Relaxed structures from a DFT study of a single Ru adatom on Ru(0001) with a quarter monolayer of N

They can include metastable forms and reference structures, such as a clean host or a free molecule. Learned potentials proposed many of the starting structures, and made any amorphous part.

A clean slab (N4Ru64, net moment 4.5 μB), relaxed in r2SCAN+rVV10 with the first 32 atoms held:
68
Lattice="10.7864 0 0 5.3932 9.3413 0 0 0 23.1" pbc="T T F"
Ru 0 0 2
Ru 2.697 0 2
Ru 5.393 0 2
Ru 8.09 0 2
Ru 1.348 2.335 2
Ru 4.045 2.335 2
Ru 6.742 2.335 2
Ru 9.438 2.335 2
Ru 2.697 4.671 2
Ru 5.393 4.671 2
Ru 8.09 4.671 2
Ru 10.787 4.671 2
Ru 4.045 7.006 2
Ru 6.742 7.006 2
Ru 9.438 7.006 2
Ru 12.135 7.006 2
Ru 2.697 1.557 4.127
Ru 5.393 1.557 4.127
Ru 8.09 1.557 4.127
Ru 10.787 1.557 4.127
Ru 4.045 3.892 4.127
Ru 6.742 3.892 4.127
Ru 9.438 3.892 4.127
Ru 12.135 3.892 4.127
Ru 5.393 6.228 4.127
Ru 8.09 6.228 4.127
Ru 10.787 6.228 4.127
Ru 13.483 6.228 4.127
Ru 6.742 8.563 4.127
Ru 9.438 8.563 4.127
Ru 12.135 8.563 4.127
Ru 14.832 8.563 4.127
Ru 0 0 6.211
Ru 5.393 0 6.211
Ru 2.697 4.671 6.211
Ru 8.09 4.671 6.211
Ru 4.058 2.343 6.286
Ru 6.729 2.343 6.286
Ru 9.451 2.343 6.286
Ru 12.122 2.343 6.286
Ru 5.393 4.656 6.286
Ru 10.787 4.656 6.286
Ru 6.755 7.013 6.286
Ru 9.425 7.013 6.286
Ru 12.148 7.013 6.286
Ru 14.819 7.013 6.286
Ru 8.09 9.326 6.286
Ru 13.483 9.326 6.286
Ru 2.697 1.557 8.295
Ru 8.09 1.557 8.295
Ru 5.393 6.228 8.295
Ru 10.787 6.228 8.295
Ru 5.393 1.624 8.376
Ru 10.787 1.624 8.376
Ru 4.103 3.859 8.376
Ru 6.684 3.859 8.376
Ru 9.496 3.859 8.376
Ru 12.077 3.859 8.376
Ru 8.09 6.295 8.376
Ru 13.483 6.295 8.376
Ru 6.8 8.529 8.376
Ru 9.38 8.529 8.376
Ru 12.193 8.529 8.376
Ru 14.774 8.529 8.376
N 0 0 9.406
N 5.393 0 9.406
N 2.697 4.671 9.406
N 8.09 4.671 9.406

A clean slab (N4Ru64), relaxed in PBEsol with the first 32 atoms held:
68
Lattice="10.7644 0 0 5.3822 9.3222 0 0 0 23.0529" pbc="T T F"
Ru 0 0 1.996
Ru 2.691 0 1.996
Ru 5.382 0 1.996
Ru 8.073 0 1.996
Ru 1.346 2.331 1.996
Ru 4.037 2.331 1.996
Ru 6.728 2.331 1.996
Ru 9.419 2.331 1.996
Ru 2.691 4.661 1.996
Ru 5.382 4.661 1.996
Ru 8.073 4.661 1.996
Ru 10.765 4.661 1.996
Ru 4.037 6.992 1.996
Ru 6.728 6.992 1.996
Ru 9.419 6.992 1.996
Ru 12.11 6.992 1.996
Ru 2.691 1.554 4.118
Ru 5.382 1.554 4.118
Ru 8.073 1.554 4.118
Ru 10.765 1.554 4.118
Ru 4.037 3.884 4.118
Ru 6.728 3.884 4.118
Ru 9.419 3.884 4.118
Ru 12.11 3.884 4.118
Ru 5.382 6.215 4.118
Ru 8.073 6.215 4.118
Ru 10.765 6.215 4.118
Ru 13.456 6.215 4.118
Ru 6.728 8.545 4.118
Ru 9.419 8.545 4.118
Ru 12.11 8.545 4.118
Ru 14.801 8.545 4.118
Ru 0 0 6.202
Ru 5.382 0 6.202
Ru 2.691 4.661 6.202
Ru 8.073 4.661 6.202
Ru 4.048 2.337 6.27
Ru 6.716 2.337 6.27
Ru 9.431 2.337 6.27
Ru 12.099 2.337 6.27
Ru 5.382 4.648 6.27
Ru 10.765 4.648 6.27
Ru 6.739 6.998 6.27
Ru 9.408 6.998 6.27
Ru 12.122 6.998 6.27
Ru 14.79 6.998 6.27
Ru 8.074 9.309 6.27
Ru 13.456 9.309 6.27
Ru 2.691 1.554 8.279
Ru 8.073 1.554 8.279
Ru 5.382 6.215 8.279
Ru 10.765 6.215 8.279
Ru 5.382 1.617 8.358
Ru 10.765 1.617 8.358
Ru 4.092 3.853 8.358
Ru 6.673 3.853 8.358
Ru 9.474 3.853 8.358
Ru 12.055 3.853 8.358
Ru 8.073 6.278 8.358
Ru 13.456 6.278 8.358
Ru 6.783 8.514 8.358
Ru 9.364 8.514 8.358
Ru 12.165 8.514 8.358
Ru 14.746 8.514 8.358
N 0 0 9.385
N 5.382 0 9.385
N 2.691 4.661 9.385
N 8.073 4.661 9.385

A clean slab (N4Ru64), relaxed in RPBE with the first 32 atoms held:
68
Lattice="10.9376 0 0 5.4688 9.4723 0 0 0 23.4239" pbc="T T F"
Ru 0 0 2.028
Ru 2.735 0 2.028
Ru 5.469 0 2.028
Ru 8.203 0 2.028
Ru 1.367 2.368 2.028
Ru 4.102 2.368 2.028
Ru 6.836 2.368 2.028
Ru 9.571 2.368 2.028
Ru 2.735 4.736 2.028
Ru 5.469 4.736 2.028
Ru 8.203 4.736 2.028
Ru 10.938 4.736 2.028
Ru 4.102 7.104 2.028
Ru 6.836 7.104 2.028
Ru 9.571 7.104 2.028
Ru 12.305 7.104 2.028
Ru 2.735 1.579 4.185
Ru 5.469 1.579 4.185
Ru 8.203 1.579 4.185
Ru 10.938 1.579 4.185
Ru 4.102 3.947 4.185
Ru 6.836 3.947 4.185
Ru 9.571 3.947 4.185
Ru 12.305 3.947 4.185
Ru 5.469 6.315 4.185
Ru 8.203 6.315 4.185
Ru 10.938 6.315 4.185
Ru 13.672 6.315 4.185
Ru 6.836 8.683 4.185
Ru 9.571 8.683 4.185
Ru 12.305 8.683 4.185
Ru 15.039 8.683 4.185
Ru 0 0 6.295
Ru 5.469 0 6.295
Ru 2.735 4.736 6.295
Ru 8.203 4.736 6.295
Ru 4.117 2.377 6.372
Ru 6.821 2.377 6.372
Ru 9.586 2.377 6.372
Ru 12.29 2.377 6.372
Ru 5.469 4.719 6.372
Ru 10.938 4.719 6.372
Ru 6.851 7.113 6.372
Ru 9.556 7.113 6.372
Ru 12.32 7.113 6.372
Ru 15.024 7.113 6.372
Ru 8.203 9.455 6.372
Ru 13.672 9.455 6.372
Ru 2.735 1.579 8.403
Ru 8.203 1.579 8.403
Ru 5.469 6.315 8.403
Ru 10.938 6.315 8.403
Ru 5.469 1.643 8.491
Ru 10.938 1.643 8.491
Ru 4.157 3.915 8.491
Ru 6.781 3.915 8.491
Ru 9.626 3.915 8.491
Ru 12.25 3.915 8.491
Ru 8.203 6.379 8.491
Ru 13.672 6.379 8.491
Ru 6.891 8.651 8.491
Ru 9.515 8.651 8.491
Ru 12.36 8.651 8.491
Ru 14.984 8.651 8.491
N 0 0 9.523
N 5.469 0 9.523
N 2.735 4.736 9.523
N 8.203 4.736 9.523
